Relaxed structures from a DFT study of interstitial Ti at the 90° Shockley partial in Si (Fd-3m)

They can include metastable forms and reference structures, such as a clean host or a free molecule. Learned potentials proposed many of the starting structures, and made any amorphous part.

The defect in the dipole's cell (Si576Ti, charge +1, net moment 3 μB), relaxed in r2SCAN:
577
Lattice="18.8602 -18.9094 0.0129 21.0645 18.9094 -0.0214 0 0 15.3992" pbc="T T T"
Si 19.645 -16.153 0.016
Si 21.833 -15.352 0.017
Si 15.077 -12.998 0.013
Si 21.742 -12.995 0.012
Si 17.298 -12.205 0.015
Si 23.927 -12.167 0.011
Si 10.555 -9.863 0.015
Si 17.265 -9.841 0.012
Si 23.901 -9.826 0.008
Si 19.49 -9.059 0.011
Si 19.517 -6.699 0.012
Si 26.129 -6.706 0.003
Si 8.263 -5.884 0.008
Si 15.073 -5.899 0.005
Si 21.745 -5.914 0.009
Si 28.343 -5.946 0.025
Si 21.844 -3.557 0.013
Si 28.394 -3.604 0.033
Si 15.167 -3.533 0.004
Si 3.684 -2.759 0.017
Si 17.44 -2.761 0.007
Si 17.733 -0.411 0.015
Si 1.087 0.394 0.026
Si 19.97 0.401 0.009
Si 34.025 2.704 0.011
Si 7.343 2.788 0
Si 20.246 2.751 0.012
Si 13.745 2.892 0.016
Si 29.359 3.435 0.034
Si 36.233 3.548 0.002
Si 15.954 3.605 0.007
Si 22.488 3.556 0.034
Si 29.374 5.832 0.023
Si 16.016 5.94 0.009
Si 22.609 5.912 0.009
Si 31.62 6.646 -0.003
Si 18.226 6.711 0.004
Si 24.853 6.687 0.024
Si 11.647 9.058 -0.01
Si 18.249 9.057 0.004
Si 24.895 9.054 0.004
Si 13.851 9.824 0.024
Si 20.457 9.85 -0.002
Si 27.133 9.829 0.014
Si 20.425 12.205 -0.006
Si 27.107 12.205 -0.001
Si 16.024 12.939 -0.013
Si 22.634 12.994 -0.007
Si 22.54 15.353 -0.01
Si 18.109 16.133 -0.014
Si 3.352 -0.4 0.078
Si 7.633 0.425 0.07
Si 13.83 12.157 0.056
Si 30.603 -2.861 0.155
Si 13.351 0.61 0.263
Si 31.144 -0.618 0.652
Si 11.137 0.614 1.254
Si 33.348 -0.608 1.655
Si 11.721 -3.427 1.805
Si 10.581 2.865 1.759
Si 16.331 -16.148 1.939
Si 18.531 -15.347 1.942
Si 18.428 -12.991 1.937
Si 25.028 -12.963 1.922
Si 13.905 -12.255 1.936
Si 20.635 -12.202 1.936
Si 13.897 -9.863 1.929
Si 20.6 -9.847 1.933
Si 27.19 -9.824 1.907
Si 16.137 -9.065 1.938
Si 29.408 -9.103 1.927
Si 9.436 -9.042 1.941
Si 22.808 -9.049 1.935
Si 29.406 -6.785 1.935
Si 16.168 -6.689 1.941
Si 22.834 -6.7 1.934
Si 9.438 -6.638 1.929
Si 18.415 -5.912 1.938
Si 25.048 -5.916 1.926
Si 11.69 -5.826 1.868
Si 25.131 -3.563 1.928
Si 4.837 -3.536 1.946
Si 18.516 -3.548 1.942
Si 33.754 -2.898 1.925
Si 20.767 -2.757 1.934
Si 14.058 -2.704 1.909
Si 21.035 -0.405 1.924
Si 23.298 0.398 1.881
Si 37.715 0.401 1.91
Si 23.62 2.741 1.926
Si 4.079 2.757 1.932
Si 16.961 2.754 1.939
Si 32.744 3.389 1.927
Si 19.185 3.548 1.94
Si 25.913 3.488 1.913
Si 6.23 3.604 1.903
Si 12.715 3.727 1.921
Si 32.729 5.803 1.919
Si 19.295 5.903 1.931
Si 25.994 5.866 1.924
Si 12.738 6.034 1.93
Si 14.951 6.738 1.935
Si 21.517 6.704 1.934
Si 8.345 6.763 1.862
Si 28.271 9.029 1.937
Si 14.956 9.065 1.945
Si 21.555 9.062 1.928
Si 17.155 9.847 1.929
Si 23.781 9.848 1.928
Si 17.12 12.19 1.926
Si 23.758 12.213 1.922
Si 19.312 12.988 1.92
Si 25.982 13.008 1.925
Si 19.215 15.338 1.912
Si 21.401 16.141 1.913
Si 21.086 18.5 1.923
Si 31.597 -6.016 2.02
Si 27.356 -2.824 1.962
Si 7.061 -2.708 1.954
Si 27.653 -0.474 1.975
Si 14.529 -0.376 2.01
Si 4.483 0.411 1.998
Si 16.746 0.4 1.964
Si 30.395 2.65 2.03
Si 28.256 6.628 1.959
Si 31.581 -3.691 2.087
Si 6.796 -0.342 2.105
Si 29.845 0.339 2.33
Si 11.236 -0.344 3.462
Si 34.26 0.336 3.671
Si 9.471 3.681 3.694
Si 26.091 -9.074 3.839
Si 12.781 -9.033 3.845
Si 12.795 -6.633 3.823
Si 10.661 -2.651 3.753
Si 24.287 -0.41 3.831
Si 36.572 -0.418 3.779
Si 1.108 0.402 3.842
Si 26.499 0.38 3.798
Si 33.994 2.702 3.825
Si 13.685 2.78 3.828
Si 22.521 3.543 3.848
Si 36.218 3.531 3.833
Si 22.629 5.906 3.848
Si 9.453 6.005 3.764
Si 24.877 6.683 3.844
Si 18.239 9.039 3.85
Si 24.914 9.059 3.844
Si 20.416 12.196 3.847
Si 27.15 12.251 3.844
Si 22.623 12.985 3.845
Si 22.523 15.341 3.838
Si 18.113 16.145 3.835
Si 19.653 -16.149 3.866
Si 21.838 -15.345 3.868
Si 15.07 -13.013 3.856
Si 21.738 -12.996 3.861
Si 17.294 -12.216 3.859
Si 23.93 -12.199 3.857
Si 10.552 -9.871 3.861
Si 17.266 -9.852 3.858
Si 23.893 -9.856 3.855
Si 19.491 -9.065 3.858
Si 19.522 -6.705 3.857
Si 26.094 -6.746 3.851
Si 28.311 -6.055 3.857
Si 15.057 -5.873 3.863
Si 21.746 -5.911 3.857
Si 8.326 -5.805 3.862
Si 28.338 -3.75 3.872
Si 21.847 -3.556 3.855
Si 34.822 -3.613 3.877
Si 15.128 -3.496 3.87
Si 8.313 -3.39 3.852
Si 3.659 -2.769 3.862
Si 24.072 -2.764 3.851
Si 17.421 -2.746 3.868
Si 3.339 -0.408 3.868
Si 17.719 -0.396 3.925
Si 13.433 0.423 3.902
Si 19.988 0.396 3.88
Si 20.27 2.747 3.856
Si 26.993 2.703 3.875
Si 7.298 2.889 3.855
Si 15.9 3.553 3.86
Si 29.362 5.822 3.914
Si 15.993 5.905 3.859
Si 31.614 6.634 3.852
Si 18.208 6.689 3.854
Si 11.645 6.768 3.851
Si 11.642 9.087 3.858
Si 13.859 9.814 3.877
Si 20.446 9.84 3.852
Si 27.154 9.859 3.853
Si 13.845 12.136 3.909
Si 16.023 12.955 3.86
Si 30.469 -2.878 4.022
Si 29.331 3.423 3.977
Si 7.707 0.599 4.121
Si 29.924 -0.626 4.533
Si 9.91 0.605 5.123
Si 27.704 -0.623 5.515
Si 10.446 2.849 5.627
Si 11.712 -3.437 5.738
Si 33.426 -0.432 5.706
Si 37.703 0.394 5.699
Si 8.359 6.745 5.713
Si 21.108 18.508 5.739
Si 16.306 -16.157 5.783
Si 18.514 -15.359 5.789
Si 18.418 -13 5.788
Si 25.026 -12.948 5.795
Si 13.947 -12.207 5.781
Si 20.627 -12.211 5.787
Si 20.59 -9.856 5.785
Si 13.919 -9.832 5.768
Si 27.196 -9.831 5.76
Si 16.155 -9.051 5.78
Si 22.798 -9.065 5.78
Si 29.404 -9.074 5.794
Si 9.434 -9.048 5.787
Si 29.404 -6.754 5.802
Si 16.183 -6.684 5.777
Si 22.818 -6.719 5.782
Si 9.437 -6.647 5.784
Si 31.606 -6.006 5.842
Si 18.427 -5.909 5.781
Si 25.028 -5.948 5.777
Si 11.684 -5.834 5.762
Si 4.822 -3.553 5.778
Si 18.532 -3.551 5.78
Si 25.089 -3.613 5.779
Si 27.299 -2.904 5.769
Si 20.781 -2.754 5.781
Si 33.709 -2.796 5.78
Si 7.031 -2.711 5.769
Si 14.02 -2.698 5.818
Si 21.063 -0.405 5.793
Si 4.322 0.405 5.819
Si 16.589 0.406 5.849
Si 23.299 0.405 5.777
Si 16.955 2.748 5.785
Si 4.084 2.769 5.781
Si 23.601 2.753 5.78
Si 19.189 3.539 5.778
Si 25.875 3.529 5.778
Si 32.867 3.508 5.782
Si 6.24 3.626 5.799
Si 12.658 3.581 5.754
Si 12.705 5.926 5.762
Si 19.296 5.898 5.777
Si 25.977 5.895 5.778
Si 32.791 5.881 5.772
Si 14.916 6.694 5.784
Si 21.523 6.689 5.774
Si 28.232 6.666 5.807
Si 14.939 9.034 5.798
Si 21.557 9.049 5.772
Si 28.262 9.05 5.784
Si 17.146 9.816 5.775
Si 23.783 9.832 5.771
Si 17.124 12.158 5.77
Si 23.754 12.198 5.766
Si 19.308 12.988 5.769
Si 25.975 12.992 5.768
Si 19.219 15.345 5.763
Si 21.407 16.146 5.764
Si 31.585 -3.683 5.895
Si 6.53 -0.377 5.881
Si 14.267 -0.337 5.948
Si 30.644 2.679 5.884
Si 31.245 0.373 6.168
Si 9.817 -0.376 7.307
Si 26.772 0.337 7.509
Si 10.411 -2.683 7.595
Si 24.453 -0.415 7.641
Si 34.528 0.371 7.595
Si 9.466 3.673 7.586
Si 9.444 5.996 7.64
Si 19.646 -16.152 7.715
Si 21.834 -15.351 7.716
Si 15.078 -12.997 7.711
Si 21.742 -12.994 7.712
Si 17.299 -12.204 7.714
Si 23.927 -12.165 7.711
Si 10.554 -9.864 7.713
Si 17.266 -9.839 7.711
Si 23.902 -9.824 7.707
Si 12.79 -9.053 7.695
Si 19.492 -9.056 7.71
Si 26.108 -9.041 7.686
Si 12.817 -6.668 7.673
Si 19.521 -6.695 7.711
Si 26.129 -6.701 7.702
Si 8.263 -5.885 7.707
Si 15.073 -5.899 7.704
Si 21.749 -5.907 7.708
Si 28.344 -5.945 7.72
Si 28.393 -3.602 7.723
Si 34.814 -3.635 7.68
Si 8.188 -3.512 7.696
Si 15.17 -3.533 7.704
Si 21.852 -3.548 7.709
Si 3.684 -2.759 7.717
Si 17.443 -2.759 7.705
Si 24.086 -2.756 7.701
Si 17.741 -0.41 7.715
Si 36.735 -0.412 7.658
Si 1.087 0.395 7.726
Si 19.98 0.397 7.697
Si 20.26 2.746 7.707
Si 27.034 2.696 7.661
Si 34.025 2.706 7.708
Si 7.343 2.788 7.7
Si 13.743 2.892 7.715
Si 29.341 3.437 7.739
Si 22.51 3.545 7.704
Si 36.234 3.549 7.701
Si 15.951 3.605 7.705
Si 29.369 5.833 7.716
Si 16.016 5.94 7.708
Si 22.619 5.903 7.704
Si 31.617 6.645 7.695
Si 11.649 6.736 7.682
Si 18.225 6.712 7.701
Si 24.864 6.677 7.704
Si 24.897 9.045 7.701
Si 11.647 9.057 7.691
Si 18.249 9.057 7.703
Si 13.852 9.822 7.724
Si 27.132 9.828 7.711
Si 20.457 9.851 7.695
Si 20.425 12.206 7.693
Si 27.106 12.204 7.698
Si 16.024 12.939 7.686
Si 22.633 12.995 7.692
Si 22.54 15.353 7.689
Si 18.109 16.133 7.686
Si 3.352 -0.4 7.778
Si 7.633 0.425 7.769
Si 13.831 12.155 7.756
Si 30.603 -2.857 7.853
Si 13.35 0.61 7.962
Si 31.16 -0.614 8.345
Si 11.136 0.614 8.953
Si 33.357 -0.61 9.355
Si 11.721 -3.426 9.504
Si 27.688 -0.474 9.493
Si 10.58 2.865 9.459
Si 16.331 -16.148 9.638
Si 18.532 -15.347 9.641
Si 18.428 -12.991 9.636
Si 25.028 -12.963 9.621
Si 13.906 -12.254 9.635
Si 20.635 -12.201 9.635
Si 13.898 -9.862 9.627
Si 20.601 -9.846 9.632
Si 27.19 -9.822 9.606
Si 16.138 -9.064 9.637
Si 29.408 -9.101 9.625
Si 9.436 -9.041 9.64
Si 22.809 -9.048 9.633
Si 29.406 -6.782 9.632
Si 16.169 -6.688 9.64
Si 22.836 -6.698 9.632
Si 9.438 -6.637 9.627
Si 18.417 -5.911 9.637
Si 25.05 -5.912 9.628
Si 11.69 -5.825 9.567
Si 25.134 -3.557 9.631
Si 4.837 -3.536 9.646
Si 18.519 -3.547 9.64
Si 33.757 -2.9 9.625
Si 20.771 -2.757 9.631
Si 14.058 -2.704 9.607
Si 21.053 -0.406 9.614
Si 23.326 0.396 9.566
Si 37.716 0.402 9.61
Si 23.625 2.742 9.615
Si 4.079 2.758 9.632
Si 16.961 2.754 9.634
Si 32.746 3.39 9.625
Si 19.184 3.548 9.627
Si 25.917 3.488 9.61
Si 6.23 3.605 9.603
Si 12.714 3.727 9.62
Si 32.73 5.804 9.616
Si 19.295 5.903 9.627
Si 25.997 5.866 9.616
Si 12.737 6.034 9.63
Si 14.951 6.738 9.634
Si 21.517 6.703 9.622
Si 8.345 6.764 9.561
Si 28.272 9.03 9.634
Si 14.956 9.065 9.645
Si 21.556 9.061 9.623
Si 17.155 9.847 9.628
Si 23.781 9.848 9.62
Si 17.121 12.19 9.625
Si 23.758 12.212 9.62
Si 19.312 12.988 9.62
Si 25.982 13.008 9.623
Si 19.216 15.338 9.611
Si 21.401 16.141 9.612
Si 21.087 18.5 9.623
Si 31.598 -6.016 9.718
Si 27.361 -2.819 9.654
Si 7.061 -2.708 9.654
Si 14.529 -0.376 9.709
Si 4.483 0.411 9.698
Si 16.746 0.4 9.659
Si 30.396 2.659 9.723
Si 28.258 6.631 9.655
Si 31.583 -3.692 9.783
Si 6.796 -0.342 9.804
Si 29.845 0.351 10.001
Si 11.235 -0.344 11.161
Si 26.579 0.304 11.349
Si 34.261 0.336 11.372
Si 9.471 3.681 11.393
Si 26.092 -9.073 11.538
Si 12.783 -9.03 11.544
Si 12.796 -6.632 11.522
Si 10.661 -2.651 11.452
Si 24.293 -0.428 11.52
Si 36.573 -0.419 11.48
Si 1.108 0.402 11.543
Si 33.996 2.702 11.523
Si 13.686 2.78 11.527
Si 20.258 2.752 11.549
Si 36.219 3.531 11.532
Si 22.502 3.55 11.517
Si 22.621 5.912 11.543
Si 9.453 6.005 11.463
Si 24.868 6.69 11.524
Si 18.239 9.039 11.549
Si 24.913 9.067 11.54
Si 20.446 9.839 11.549
Si 20.416 12.195 11.546
Si 27.15 12.253 11.544
Si 22.623 12.984 11.543
Si 22.523 15.341 11.538
Si 18.113 16.144 11.535
Si 19.652 -16.149 11.566
Si 21.838 -15.345 11.568
Si 15.07 -13.013 11.555
Si 21.738 -12.995 11.56
Si 17.294 -12.217 11.559
Si 23.93 -12.198 11.556
Si 10.555 -9.867 11.56
Si 17.265 -9.853 11.557
Si 23.893 -9.855 11.555
Si 19.49 -9.067 11.557
Si 19.52 -6.708 11.556
Si 26.096 -6.746 11.55
Si 28.313 -6.05 11.554
Si 15.057 -5.872 11.562
Si 21.745 -5.917 11.556
Si 8.326 -5.804 11.561
Si 28.341 -3.743 11.566
Si 21.843 -3.564 11.552
Si 34.823 -3.614 11.577
Si 15.127 -3.496 11.568
Si 8.313 -3.39 11.552
Si 3.659 -2.769 11.561
Si 24.069 -2.775 11.564
Si 17.42 -2.747 11.564
Si 3.339 -0.408 11.567
Si 17.719 -0.398 11.621
Si 13.432 0.423 11.6
Si 19.99 0.4 11.56
Si 27.03 2.715 11.558
Si 7.298 2.89 11.554
Si 15.901 3.553 11.556
Si 29.371 5.831 11.609
Si 15.993 5.905 11.558
Si 31.622 6.64 11.551
Si 18.207 6.689 11.551
Si 11.645 6.77 11.551
Si 11.642 9.089 11.558
Si 13.859 9.814 11.577
Si 27.155 9.861 11.55
Si 13.845 12.137 11.608
Si 16.023 12.954 11.56
Si 30.474 -2.876 11.717
Si 29.351 3.435 11.684
Si 7.707 0.6 11.821
Si 29.932 -0.616 12.198
Si 9.91 0.605 12.822
Si 27.75 -0.647 13.23
Si 10.447 2.849 13.326
Si 11.712 -3.436 13.437
Si 33.424 -0.434 13.407
Si 37.702 0.393 13.4
Ti 25.66 1.153 13.434
Si 8.36 6.745 13.413
Si 21.108 18.508 13.439
Si 16.305 -16.157 13.483
Si 18.513 -15.359 13.489
Si 18.417 -13.001 13.487
Si 25.027 -12.948 13.495
Si 13.947 -12.209 13.481
Si 20.626 -12.212 13.487
Si 20.59 -9.857 13.485
Si 13.918 -9.833 13.468
Si 27.197 -9.832 13.459
Si 16.153 -9.053 13.48
Si 22.798 -9.067 13.479
Si 29.403 -9.071 13.493
Si 9.438 -9.044 13.487
Si 16.179 -6.687 13.477
Si 22.818 -6.721 13.483
Si 29.402 -6.75 13.502
Si 9.438 -6.644 13.483
Si 25.03 -5.954 13.478
Si 31.605 -6.004 13.541
Si 18.423 -5.917 13.481
Si 11.685 -5.832 13.461
Si 4.822 -3.553 13.477
Si 18.519 -3.56 13.479
Si 25.095 -3.619 13.482
Si 27.306 -2.916 13.473
Si 20.77 -2.782 13.48
Si 33.71 -2.797 13.48
Si 7.031 -2.711 13.468
Si 14.019 -2.698 13.517
Si 21.012 -0.431 13.491
Si 4.322 0.405 13.519
Si 16.588 0.406 13.545
Si 23.223 0.403 13.49
Si 16.953 2.748 13.484
Si 4.083 2.769 13.48
Si 23.521 2.796 13.481
Si 19.186 3.542 13.476
Si 32.874 3.508 13.481
Si 6.24 3.627 13.498
Si 12.66 3.582 13.453
Si 25.888 3.626 13.479
Si 12.705 5.926 13.461
Si 19.293 5.9 13.476
Si 32.791 5.881 13.472
Si 25.976 5.968 13.479
Si 14.917 6.694 13.484
Si 21.52 6.691 13.473
Si 28.254 6.674 13.508
Si 14.939 9.034 13.498
Si 21.556 9.051 13.472
Si 28.265 9.059 13.485
Si 17.146 9.816 13.475
Si 23.782 9.834 13.47
Si 17.124 12.157 13.471
Si 23.754 12.199 13.465
Si 19.308 12.987 13.469
Si 25.975 12.992 13.467
Si 19.22 15.344 13.463
Si 21.407 16.145 13.464
Si 31.585 -3.681 13.593
Si 6.531 -0.377 13.581
Si 14.266 -0.337 13.646
Si 30.655 2.673 13.583
Si 31.238 0.364 13.865
Si 9.817 -0.375 15.007
Si 10.411 -2.683 15.295
Si 26.874 0.264 15.34
Si 34.524 0.37 15.296
Si 9.467 3.673 15.286
Si 9.445 5.996 15.34
Si 12.791 -9.053 15.395
Si 26.108 -9.045 15.385
Si 12.817 -6.668 15.373
Si 34.813 -3.635 15.381
Si 8.188 -3.511 15.396
Si 24.076 -2.767 15.393
Si 24.432 -0.432 15.387
Si 36.732 -0.413 15.358
Si 27.058 2.701 15.378
Si 11.649 6.736 15.382
